Relaxed structures from a DFT study of interstitial O near the interface of amorphous HfO2 on amorphous In3GaZn2O8

They can include metastable forms and reference structures, such as a clean host or a free molecule. Learned potentials proposed many of the starting structures, and made any amorphous part.

A periodic cell (Ga10Hf40In30O161Zn20, charge +1, net moment 1 μB), relaxed in r2SCAN:
261
Lattice="11 0 0 0 11 0 0 0 26.6804" pbc="T T T"
O 4.337 5.742 0.331
In 1.679 9.267 0.301
O 5.038 0.051 0.504
Ga 0.816 4.111 0.736
O 3.434 8.273 0.693
O 10.434 5.418 0.849
In 9.623 1.857 0.942
Zn 5.02 1.923 1.071
O 0.299 7.808 1.159
O 7.006 5.36 1.392
Zn 6.892 7.458 1.528
O 7.406 9.668 1.453
In 9.601 9.386 1.804
O 0.569 2.652 1.928
O 1.905 5.117 1.935
In 4.812 9.542 1.933
O 0.666 10.246 1.912
In 1.858 0.987 1.966
In 3.61 6.545 2.093
O 8.77 7.401 2.096
Zn 7.179 0.479 2.153
In 8.857 5.204 2.327
O 9.198 0.417 2.419
O 3.54 2.204 2.399
O 6.411 2.359 2.445
Zn 5.896 4.204 2.423
Ga 0.693 6.48 2.438
O 9.139 3.166 2.793
O 5.3 7.655 2.759
O 3.094 10.453 2.889
Zn 3.013 3.833 3.279
O 2.062 7.399 3.292
O 4.57 5.069 3.463
O 5.749 10.788 3.456
O 10.505 5.802 3.652
In 1.503 9.307 3.748
Zn 4.188 0.891 3.82
Zn 7.654 2.488 3.942
In 0.006 3.454 4.027
O 10.255 9.161 3.959
O 7.824 5.544 4.246
O 0.705 1.302 4.305
In 9.923 0.236 4.403
In 9.094 7.373 4.412
In 5.704 6.595 4.675
O 1.866 4.073 4.756
O 7.168 8.117 4.772
O 7.947 0.71 4.868
In 6.599 9.977 5.204
O 3.51 1.415 5.493
O 7.056 3.106 5.705
O 9.802 3.697 5.692
O 3.789 7.016 5.676
O 2.013 9.672 5.711
Ga 8.082 4.662 5.901
In 1.56 0.808 6.229
In 2.639 5.315 6.219
O 6.311 5.558 6.398
O 9.533 7.662 6.438
O 4.832 9.778 6.365
O 10.369 0.165 6.515
Ga 3.339 8.607 6.52
Ga 4.347 0.506 6.855
In 7.743 1.403 6.878
Zn 5.528 3.581 6.921
Zn 9.554 9.463 7.013
O 7.648 10.238 7.102
O 5.715 1.54 7.444
O 3.847 4.266 7.514
O 1.043 5.553 7.486
In 10.673 3.962 7.65
O 8.726 5.095 7.646
O 2.898 0.366 7.95
O 0.878 2.163 7.889
O 0.48 8.973 7.864
Ga 9.063 6.859 7.98
O 9.04 2.362 8.134
Zn 6.184 6.139 8.168
O 3.045 8.117 8.287
In 10.351 0.746 8.591
O 0.871 10.01 8.589
O 6.27 4.03 8.846
O 7.499 7.527 8.792
Zn 1.502 6.86 8.889
In 7.116 9.69 9.088
Zn 2.235 1.877 9.287
O 10.37 6.938 9.293
O 9.362 9.784 9.279
Zn 5.557 1.317 9.448
In 2.936 9.807 9.541
O 7.394 0.8 9.641
In 8.091 3.589 9.638
In 4.266 4.435 9.592
O 5.059 10.361 9.647
O 10.174 4.198 9.813
O 4.065 2.384 9.891
O 5.281 6.387 9.877
O 2.614 5.695 10.234
Ga 10.424 8.668 10.351
O 10.383 1.073 10.589
O 1.254 8.167 10.608
O 2.311 0.411 10.726
Ga 9.865 5.865 10.796
In 7.036 7.066 10.997
O 1.688 2.927 11.149
O 8.061 5.272 11.138
In 3.8 7.141 11.168
O 6.798 9.118 11.195
In 8.467 0.655 11.365
O 9.186 7.633 11.4
O 8.465 2.743 11.638
In 10.638 2.98 11.569
O 3.624 9.117 11.593
Ga 5.259 10.097 11.613
Zn 0.798 0.336 11.886
In 3.582 1.877 11.913
O 4.077 4.075 12.05
In 2.038 4.757 12.092
O 10.763 9.687 12.119
O 5.502 0.892 12.233
O 10.891 5.205 12.197
O 5.46 6.746 12.56
In 1.346 8.339 12.752
Zn 8.065 4.195 12.888
O 10.803 1.508 13.149
O 2.607 6.597 13.12
O 8.104 10.717 13.114
Ga 5.014 5.074 13.25
In 9.147 8.793 13.18
O 2.605 0.96 13.539
O 5.242 9.842 13.668
O 6.418 4.06 13.794
O 1.259 3.902 13.949
O 10.746 7.471 13.867
Zn 5.887 8.025 14.021
O 7.74 7.694 14.111
Hf 6.362 0.431 14.271
Zn 3.398 10.346 14.33
O 9.21 4.555 14.401
Hf 10.988 5.557 14.381
O 2.258 8.755 14.632
Zn 9.779 0.702 14.711
Hf 1.191 2.009 14.69
O 4.321 5.296 14.969
O 5.188 1.93 15.102
Hf 3.142 6.996 15.339
O 8.074 0.447 15.441
O 0.481 10.918 15.36
Zn 8.298 6.7 15.603
O 10.45 2.412 15.669
O 4.897 7.974 15.685
Hf 5.812 3.902 15.78
O 1.503 5.899 15.819
O 2.464 2.363 16.224
O 10.009 5.938 16.245
O 5.831 10.751 16.177
O 3.108 10.712 16.272
O 7.478 2.814 16.387
Hf 9.264 3.849 16.436
O 6.929 5.463 16.388
Hf 1.365 9.729 16.677
Hf 4.328 1.195 16.857
O 7.65 7.948 17.06
Hf 5.822 8.936 17.217
O 4.643 3.419 17.347
O 2.494 7.834 17.256
Hf 7.798 0.937 17.358
O 10.798 8.287 17.369
O 0.152 4.115 17.587
Hf 0.657 6.418 17.648
O 9.492 10.696 17.673
Hf 2.036 3.323 17.905
O 9.257 2.101 18.241
O 8.636 4.662 18.211
O 5.942 1.281 18.313
Hf 9.051 8.816 18.344
Hf 7.083 6.026 18.36
O 5.311 7.396 18.437
O 4.496 9.918 18.522
O 7.233 10.04 18.526
O 1.298 10.672 18.467
O 3.366 1.879 18.672
O 2.199 5.193 18.705
O 0.906 2.144 19.12
Hf 10.5 0.575 19.232
Hf 5.24 3.004 19.442
Hf 10.066 3.694 19.435
O 5.987 4.819 19.354
Hf 3.614 8.164 19.381
O 10.692 5.882 19.496
O 8.354 7.197 19.498
O 1.503 7.732 19.731
O 10.024 9.49 20.003
Hf 5.913 10.717 20.045
Hf 2.513 0.677 20.093
O 6.838 2.433 20.491
Hf 1.542 5.785 20.626
O 4.526 1.05 20.725
O 9.833 1.952 20.702
O 8.729 4.511 20.738
O 3.636 6.587 20.65
O 2.73 9.714 20.735
O 5.099 9.05 20.908
O 0.646 0.189 21.005
O 0.499 4.001 21.033
O 4.288 3.693 21.131
Hf 9.307 6.358 21.146
Hf 0.713 9.08 21.19
O 7.347 10.673 21.391
O 2.305 1.931 21.713
O 0.121 6.991 21.873
Hf 7.497 3.475 21.984
Hf 0.326 2.144 22.078
O 8.041 7.621 22.094
Hf 4.417 5.497 22.205
O 6.428 5.199 22.378
O 2.276 5.632 22.52
Hf 3.926 9.144 22.596
Hf 4.154 2.16 22.652
Hf 8.213 9.533 22.669
O 1.979 8.577 22.822
O 10.229 9.402 22.802
O 4.198 0.047 23.108
O 8.869 5.379 23.096
O 6.195 2.36 23.246
O 8.905 2.606 23.274
O 4.814 7.364 23.262
O 4.045 4.063 23.617
O 0.605 0.667 23.727
O 0.448 3.245 23.808
Hf 7.264 6.594 23.802
Hf 1.39 6.871 23.795
O 7.26 8.652 24.259
O 8.619 10.914 24.273
Hf 9.734 4.183 24.519
O 3.212 1.848 24.557
Hf 7.515 1.706 24.686
Hf 10.512 10.251 24.695
O 3.779 9.202 24.839
O 6.135 0.184 24.919
O 10.954 5.906 24.851
O 5.77 5.802 24.996
O 2.818 6.3 25.04
O 0.591 8.489 25.246
Hf 4.125 0.125 25.257
Hf 1.182 1.891 25.272
O 8.053 3.521 25.484
O 8.417 6.327 25.51
Hf 3.851 4.322 25.59
Hf 4.499 7.385 25.593
Hf 7.285 9.873 26.067
O 10.829 0.573 26.201
O 10.608 3.132 26.193
O 9.284 9.105 26.24
O 5.302 3.155 26.315
O 2.163 3.514 26.288
Zn 6.757 4.69 26.296
Hf 10.1 7.09 26.266
O 2.363 0.309 26.489
O 7.911 0.977 26.649
O 6.041 8.284 26.579

A periodic cell (Ga10Hf40In30O161Zn20, charge +2), relaxed in r2SCAN:
261
Lattice="11 0 0 0 11 0 0 0 26.6804" pbc="T T T"
O 4.321 5.767 0.348
In 1.657 9.279 0.295
O 5.001 0.061 0.536
Ga 0.805 4.12 0.74
O 3.411 8.293 0.722
In 9.607 1.872 0.936
O 10.429 5.442 0.869
Zn 4.974 1.931 1.071
O 0.27 7.825 1.166
O 6.996 5.4 1.391
O 7.405 9.664 1.454
Zn 6.879 7.498 1.553
In 9.586 9.395 1.805
O 0.548 2.67 1.943
O 0.65 10.25 1.921
In 1.825 0.991 2
O 1.893 5.124 1.951
In 4.757 9.556 1.961
Zn 7.153 0.499 2.095
In 3.594 6.566 2.112
O 8.748 7.426 2.185
Zn 5.854 4.215 2.349
In 8.833 5.222 2.336
O 9.18 0.43 2.413
O 3.509 2.2 2.416
O 6.37 2.369 2.445
Ga 0.665 6.485 2.43
O 9.107 3.18 2.796
O 5.286 7.678 2.792
O 3.051 10.455 2.994
Zn 2.988 3.851 3.266
O 2.026 7.403 3.315
O 5.73 10.806 3.443
O 4.558 5.07 3.451
O 10.499 5.792 3.666
Zn 4.191 0.927 3.83
In 1.447 9.302 3.764
Zn 7.609 2.493 3.932
In 10.977 3.495 4.011
O 10.25 9.193 3.996
O 0.699 1.305 4.292
O 7.819 5.555 4.269
In 9.894 0.278 4.388
In 9.089 7.384 4.43
In 5.72 6.568 4.67
O 1.861 4.008 4.78
O 7.915 0.715 4.864
O 7.164 8.108 4.852
In 6.574 9.983 5.175
O 3.501 1.397 5.521
O 7.038 3.104 5.71
O 9.788 3.688 5.699
O 3.792 6.972 5.67
O 1.975 9.615 5.815
Ga 8.068 4.657 5.911
In 1.535 0.964 6.222
In 2.649 5.268 6.217
O 4.799 9.765 6.345
O 6.293 5.539 6.413
O 10.326 0.228 6.506
O 9.592 7.706 6.452
Ga 3.403 8.528 6.563
Ga 4.316 0.476 6.891
In 7.726 1.41 6.874
Zn 5.516 3.567 6.931
Zn 9.476 9.515 6.96
O 7.6 10.246 7.092
O 0.756 9.097 7.315
O 5.693 1.513 7.455
O 3.83 4.223 7.538
O 1.053 5.543 7.472
In 10.659 3.98 7.645
O 8.731 5.128 7.641
O 0.868 2.185 7.908
O 2.834 0.342 7.954
Ga 9.102 6.888 7.981
O 9.017 2.375 8.138
Zn 6.214 6.129 8.18
O 3.073 8.068 8.316
O 0.932 9.889 8.298
In 10.331 0.762 8.581
O 6.277 4.011 8.849
O 7.528 7.53 8.793
Zn 1.556 6.779 8.911
In 7.117 9.668 9.08
O 9.489 9.734 9.117
Zn 2.23 1.869 9.313
O 10.44 6.946 9.269
Zn 5.583 1.287 9.462
O 7.426 0.737 9.644
In 8.102 3.614 9.642
In 4.287 4.407 9.611
In 2.932 9.761 9.574
O 5.054 10.334 9.639
O 10.189 4.205 9.803
O 4.079 2.349 9.897
O 5.31 6.37 9.887
O 2.636 5.677 10.247
Ga 10.469 8.672 10.319
O 1.313 8.23 10.548
O 10.37 1.048 10.581
O 2.286 0.378 10.708
Ga 9.895 5.873 10.785
In 7.056 7.063 11.014
O 1.699 2.908 11.139
O 8.091 5.281 11.139
In 3.834 7.116 11.19
O 6.829 9.118 11.186
In 8.451 0.68 11.404
O 9.219 7.645 11.354
O 8.47 2.757 11.628
In 10.647 2.975 11.564
O 3.651 9.096 11.607
Ga 5.281 10.081 11.622
Zn 0.798 0.336 11.902
In 3.6 1.857 11.918
O 4.097 4.061 12.042
In 2.055 4.733 12.105
O 10.781 9.67 12.085
O 5.529 0.882 12.216
O 10.913 5.199 12.183
O 5.486 6.734 12.569
In 1.375 8.341 12.735
Zn 8.077 4.205 12.895
O 10.794 1.504 13.142
O 2.62 6.591 13.096
O 8.127 10.703 13.133
In 9.171 8.78 13.163
Ga 5.031 5.059 13.254
O 2.604 0.94 13.523
O 5.263 9.835 13.665
O 6.43 4.042 13.794
O 10.768 7.465 13.835
O 1.26 3.885 13.943
Zn 5.911 8.018 14.037
O 7.763 7.661 14.074
Hf 6.369 0.429 14.291
Zn 3.413 10.337 14.336
O 9.23 4.542 14.396
Hf 0 5.553 14.376
O 2.276 8.746 14.615
Zn 9.779 0.686 14.724
Hf 1.19 1.991 14.697
O 4.326 5.291 14.962
O 5.187 1.926 15.101
Hf 3.151 6.998 15.343
O 0.487 10.906 15.348
O 8.072 0.445 15.455
Zn 8.303 6.705 15.603
O 10.455 2.399 15.671
O 4.909 7.97 15.687
Hf 5.817 3.899 15.787
O 1.511 5.893 15.81
O 2.464 2.358 16.221
O 10.017 5.939 16.233
O 5.822 10.746 16.176
O 3.106 10.709 16.269
O 7.482 2.814 16.39
Hf 9.271 3.847 16.436
O 6.931 5.466 16.384
Hf 1.366 9.726 16.688
Hf 4.326 1.193 16.86
O 7.656 7.953 17.052
O 2.49 7.835 17.242
Hf 5.825 8.936 17.225
O 4.642 3.416 17.346
Hf 7.802 0.943 17.372
O 10.799 8.286 17.369
O 0.155 4.116 17.582
Hf 0.66 6.416 17.641
O 9.496 10.7 17.677
Hf 2.038 3.323 17.904
O 9.26 2.106 18.244
O 8.643 4.668 18.205
O 5.941 1.281 18.315
Hf 9.054 8.819 18.345
Hf 7.086 6.024 18.359
O 5.315 7.396 18.442
O 4.497 9.92 18.526
O 7.234 10.041 18.528
O 1.3 10.675 18.469
O 3.367 1.879 18.674
O 2.2 5.193 18.703
O 0.908 2.149 19.123
Hf 10.503 0.579 19.238
Hf 5.239 3.003 19.447
Hf 10.069 3.699 19.437
O 5.993 4.813 19.351
Hf 3.626 8.167 19.399
O 10.696 5.886 19.493
O 8.354 7.199 19.497
O 1.514 7.736 19.733
O 10.027 9.491 20.004
Hf 5.911 10.72 20.048
Hf 2.514 0.681 20.1
O 6.837 2.426 20.493
Hf 1.544 5.788 20.624
O 4.524 1.05 20.733
O 9.834 1.958 20.706
O 8.726 4.514 20.737
O 3.64 6.581 20.655
O 2.731 9.72 20.744
O 5.095 9.05 20.913
O 0.646 0.194 21.009
O 0.498 4.005 21.037
O 4.295 3.692 21.142
Hf 9.307 6.361 21.144
Hf 0.714 9.082 21.191
O 7.344 10.674 21.394
O 2.306 1.936 21.72
O 0.121 6.995 21.872
Hf 7.494 3.474 21.982
Hf 0.327 2.149 22.08
O 8.036 7.621 22.095
Hf 4.414 5.495 22.215
O 6.425 5.198 22.386
O 2.274 5.629 22.522
Hf 3.922 9.149 22.604
Hf 4.151 2.161 22.663
Hf 8.209 9.532 22.669
O 1.977 8.579 22.826
O 10.224 9.409 22.805
O 4.197 0.049 23.123
O 8.865 5.383 23.098
O 6.193 2.359 23.255
O 8.897 2.608 23.279
O 4.808 7.37 23.271
O 4.041 4.063 23.632
O 0.606 0.671 23.734
O 0.442 3.246 23.815
Hf 7.256 6.595 23.799
Hf 1.39 6.871 23.789
O 7.253 8.652 24.261
O 8.606 10.914 24.281
Hf 9.726 4.183 24.516
O 3.206 1.847 24.573
Hf 7.507 1.707 24.69
Hf 10.505 10.26 24.691
O 10.954 5.905 24.849
O 6.121 0.189 24.948
O 3.756 9.204 24.854
O 5.761 5.812 25.005
O 2.811 6.303 25.048
O 0.583 8.493 25.245
Hf 4.11 0.125 25.271
Hf 1.176 1.898 25.28
O 8.051 3.516 25.496
O 8.415 6.327 25.514
Hf 3.84 4.341 25.601
Hf 4.491 7.393 25.601
Hf 7.281 9.863 26.062
O 10.813 0.584 26.203
O 10.602 3.15 26.203
Hf 10.103 7.095 26.247
O 9.278 9.101 26.242
O 2.158 3.521 26.303
Zn 6.771 4.713 26.292
O 5.291 3.195 26.358
O 2.347 0.317 26.512
O 6.027 8.295 26.586
O 7.891 0.979 26.666

A periodic cell (Ga10Hf40In30O161Zn20, charge +2), relaxed in r2SCAN:
261
Lattice="11 0 0 0 11 0 0 0 26.6804" pbc="T T T"
O 7.895 0.972 0.033
O 4.333 5.742 0.335
In 1.688 9.28 0.293
O 5.016 0.044 0.56
Ga 0.812 4.116 0.724
O 3.434 8.27 0.729
O 10.448 5.447 0.885
In 9.629 1.846 0.966
Zn 4.989 1.923 1.065
O 0.287 7.818 1.166
O 6.987 5.38 1.436
O 7.457 9.637 1.459
Zn 6.917 7.504 1.578
In 9.646 9.393 1.839
O 0.53 2.674 1.91
O 0.714 10.225 1.937
O 1.9 5.064 1.999
In 4.769 9.529 1.972
Zn 7.193 0.463 2.099
In 1.815 0.989 2.085
In 3.637 6.518 2.102
O 8.762 7.436 2.269
O 3.506 2.206 2.396
Zn 5.914 4.155 2.438
In 8.844 5.248 2.361
Ga 0.693 6.474 2.422
O 9.203 0.419 2.502
O 6.32 2.284 2.573
O 9.064 3.182 2.791
O 5.319 7.655 2.824
O 3.115 10.457 3.03
Zn 2.978 3.826 3.311
O 2.088 7.352 3.289
O 4.559 5.028 3.475
O 5.823 10.73 3.477
Zn 4.342 0.963 3.747
O 10.545 5.772 3.681
In 1.562 9.255 3.809
Zn 7.686 2.349 4
In 10.938 3.506 3.953
O 10.342 9.166 3.97
O 0.707 1.361 4.17
O 7.844 5.578 4.278
In 9.987 0.196 4.52
In 9.163 7.418 4.526
In 5.74 6.543 4.682
O 1.863 3.791 4.915
O 8.034 0.645 5.047
O 7.204 8.042 5.03
In 6.605 9.938 5.242
O 3.612 1.441 5.421
O 7.077 3.029 5.747
O 9.8 3.695 5.682
O 3.862 6.882 5.778
Ga 8.067 4.621 5.871
O 1.854 9.153 5.875
In 1.63 1.574 6.076
In 2.658 5.226 6.241
O 6.231 5.396 6.372
O 4.727 9.724 6.386
O 10.852 0.21 6.484
O 9.872 7.949 6.452
Ga 3.376 8.431 6.629
Ga 4.217 0.449 6.852
Zn 5.486 3.521 6.862
Zn 0.224 9.262 6.94
In 7.648 1.371 7.074
O 7.311 10.286 7.213
O 5.562 1.538 7.44
O 1.038 5.644 7.411
O 3.801 4.12 7.539
O 8.726 5.381 7.482
In 10.559 4.161 7.644
O 2.664 0.486 7.816
O 0.924 2.507 7.882
Ga 9.078 7.178 7.874
O 9.064 2.41 8.13
Zn 6.415 6.046 8.132
O 9.24 10.11 8.414
In 10.589 0.89 8.474
O 2.988 8.12 8.46
O 7.468 7.617 8.711
O 6.335 4.012 8.801
O 0.514 9.761 8.925
Zn 1.433 6.705 8.966
In 6.671 9.631 9.049
O 10.362 7.051 9.223
Zn 2.198 2.114 9.332
In 2.628 10.004 9.415
Zn 5.442 1.348 9.462
O 7.25 0.819 9.567
In 4.367 4.457 9.59
O 4.768 10.425 9.621
In 8.09 3.553 9.708
O 8.966 9.739 9.706
O 10.116 4.304 9.786
O 5.345 6.4 9.764
O 4.031 2.456 9.939
O 2.696 5.643 10.172
Ga 10.653 8.682 10.316
O 10.352 1.142 10.491
O 2.243 0.564 10.698
In 3.754 7.369 10.69
Ga 9.83 5.957 10.781
O 1.286 7.78 10.771
O 1.635 3.027 11.132
O 8.029 5.305 11.142
In 7 7.089 11.069
O 6.48 9.083 11.094
In 8.438 0.63 11.228
O 9.173 7.694 11.342
In 10.607 3.038 11.604
O 3.398 9.161 11.609
Ga 5.028 10.136 11.644
O 8.446 2.732 11.656
Zn 0.741 0.388 11.851
In 3.545 1.968 11.968
O 10.864 9.66 12.032
O 4.03 4.1 12.085
In 2.026 4.862 12.065
O 5.422 0.906 12.195
O 10.859 5.247 12.171
O 5.247 6.828 12.453
In 1.412 8.341 12.823
Zn 8.091 4.248 12.899
O 8.045 10.664 12.972
O 10.77 1.511 13.131
In 9.163 8.808 13.137
Ga 4.968 5.163 13.222
O 2.295 6.483 13.426
O 2.573 0.973 13.536
O 5.166 9.863 13.646
O 6.406 4.164 13.727
O 1.214 3.888 13.912
O 10.702 7.561 13.918
O 7.676 7.648 13.953
Zn 5.814 8.03 13.958
Hf 6.354 0.421 14.219
O 9.271 4.6 14.376
Hf 0.07 5.633 14.383
Zn 3.363 10.382 14.385
Zn 9.785 0.714 14.709
Hf 1.182 2.036 14.688
O 2.262 8.772 14.723
O 5.207 1.944 15.034
O 4.344 5.318 14.98
O 8.075 0.389 15.368
Hf 3.121 6.96 15.398
O 0.484 10.935 15.352
Zn 8.295 6.734 15.507
O 10.424 2.413 15.67
Hf 5.846 3.91 15.715
O 4.891 7.983 15.658
O 1.515 5.83 15.936
O 5.828 10.771 16.144
O 2.466 2.418 16.202
O 10.012 5.976 16.239
O 7.51 2.791 16.312
O 7.004 5.437 16.345
O 3.095 10.767 16.309
Hf 9.257 3.898 16.408
Hf 1.356 9.739 16.673
Hf 4.35 1.247 16.828
O 7.649 7.952 17.005
Hf 5.811 8.94 17.186
Hf 7.8 0.925 17.306
O 4.721 3.407 17.305
O 2.505 7.838 17.309
O 10.804 8.302 17.369
O 0.103 4.103 17.6
O 9.495 10.691 17.64
Hf 0.63 6.432 17.689
Hf 1.984 3.325 17.901
O 8.616 4.641 18.213
O 5.954 1.28 18.293
O 9.217 2.069 18.269
Hf 7.076 6.031 18.321
Hf 9.037 8.817 18.317
O 5.313 7.385 18.402
O 4.503 9.897 18.52
O 7.232 10.036 18.495
O 1.29 10.671 18.472
O 3.364 1.911 18.656
O 2.179 5.167 18.732
O 0.883 2.129 19.118
Hf 10.478 0.556 19.238
O 5.992 4.825 19.339
Hf 3.596 8.147 19.348
Hf 5.246 3.005 19.421
Hf 10.036 3.668 19.442
O 10.669 5.863 19.512
O 8.344 7.19 19.472
O 1.474 7.707 19.73
O 10.014 9.484 19.986
Hf 5.915 10.704 20.027
Hf 2.512 0.669 20.065
O 6.826 2.429 20.497
Hf 1.527 5.766 20.638
O 3.626 6.583 20.642
O 4.523 1.032 20.709
O 9.825 1.934 20.722
O 2.728 9.697 20.713
O 8.717 4.502 20.753
O 5.108 9.048 20.913
O 0.65 0.177 21.004
O 0.49 3.981 21.038
O 4.301 3.683 21.128
Hf 9.292 6.355 21.138
Hf 0.708 9.072 21.18
O 7.354 10.667 21.378
O 2.313 1.917 21.701
O 0.107 6.981 21.883
Hf 7.486 3.46 21.993
Hf 0.338 2.13 22.074
O 8.03 7.623 22.095
Hf 4.418 5.489 22.187
O 6.428 5.191 22.388
O 2.281 5.618 22.524
Hf 4.152 2.147 22.644
Hf 3.93 9.137 22.58
Hf 8.202 9.535 22.671
O 1.978 8.57 22.811
O 10.215 9.411 22.803
O 4.202 0.038 23.121
O 8.868 5.381 23.11
O 6.192 2.341 23.268
O 8.883 2.597 23.3
O 4.808 7.357 23.266
O 4.055 4.059 23.613
O 0.617 0.656 23.744
O 0.443 3.224 23.811
Hf 7.267 6.584 23.801
Hf 1.401 6.866 23.787
O 7.25 8.643 24.271
O 8.602 10.907 24.305
Hf 9.735 4.165 24.517
O 3.222 1.85 24.569
Hf 7.5 1.714 24.715
Hf 10.511 10.251 24.695
O 10.968 5.892 24.847
O 3.773 9.193 24.856
O 6.13 0.182 24.973
O 5.779 5.804 25.011
O 2.827 6.299 25.047
O 0.6 8.486 25.242
Hf 4.117 0.117 25.269
Hf 1.187 1.884 25.29
O 8.052 3.52 25.513
O 8.425 6.333 25.532
Hf 3.861 4.317 25.581
Hf 4.504 7.383 25.594
Hf 7.301 9.845 26.063
O 10.818 0.569 26.216
O 10.602 3.138 26.197
Hf 10.126 7.092 26.238
O 5.317 3.169 26.348
O 2.162 3.533 26.282
Zn 6.779 4.722 26.321
O 9.299 9.09 26.25
O 2.362 0.31 26.497
O 6.044 8.28 26.617
